Relaxed structures: Fm-3m CrN(100) on Fm-3m MgO(100)

1 cell of CrN(100) on 2 of MgO(100), with [011] along [011]; the film is strained by +2.6% and −0.9% in the plane and −1.0% along its normal. The learned potential PET-MAD placed the film on the substrate, for up to three pairs of terminations. DFT then relaxed up to 6 Å on each side of the interface, with the rest of the substrate held and the rest of the film rigid, and the same atoms of each slab alone.

The strained slab of Fm-3m CrN(100) alone (22 Cr and 22 N atoms), relaxed in r2SCAN+rVV10:
44
Lattice="2.9591 0 0 0 5.9181 0 0 0 33.6" pbc="T T F"
N 0.005 0.012 6.53
N 0.005 2.971 6.53
Cr 1.484 1.455 6.583
Cr 1.484 4.415 6.583
N 1.484 1.609 8.55
N 1.484 4.568 8.55
Cr 0.005 0.092 8.573
Cr 0.005 3.051 8.573
N 0.005 0.212 10.645
Cr 1.484 1.688 10.643
N 0.005 3.171 10.645
Cr 1.484 4.647 10.643
Cr 0.005 0.312 12.696
N 1.484 1.791 12.696
Cr 0.005 3.271 12.696
N 1.484 4.75 12.696
N 0.005 0.419 14.748
Cr 1.484 1.898 14.748
N 0.005 3.378 14.748
Cr 1.484 4.858 14.748
Cr 0.005 0.526 16.8
N 1.484 2.006 16.8
Cr 0.005 3.485 16.8
N 1.484 4.965 16.8
N 0.005 0.633 18.852
Cr 1.484 2.113 18.852
N 0.005 3.592 18.852
Cr 1.484 5.072 18.852
Cr 0.005 0.74 20.904
N 1.484 2.22 20.904
Cr 0.005 3.699 20.904
N 1.484 5.179 20.904
N 0.004 0.848 22.957
Cr 1.484 2.327 22.957
N 0.004 3.807 22.957
Cr 1.484 5.286 22.957
Cr 0.004 0.955 25.009
N 1.484 2.434 25.009
Cr 0.004 3.914 25.009
N 1.484 5.393 25.009
N 0.004 1.062 27.061
Cr 1.484 2.541 27.061
N 0.004 4.021 27.061
Cr 1.484 5.5 27.061
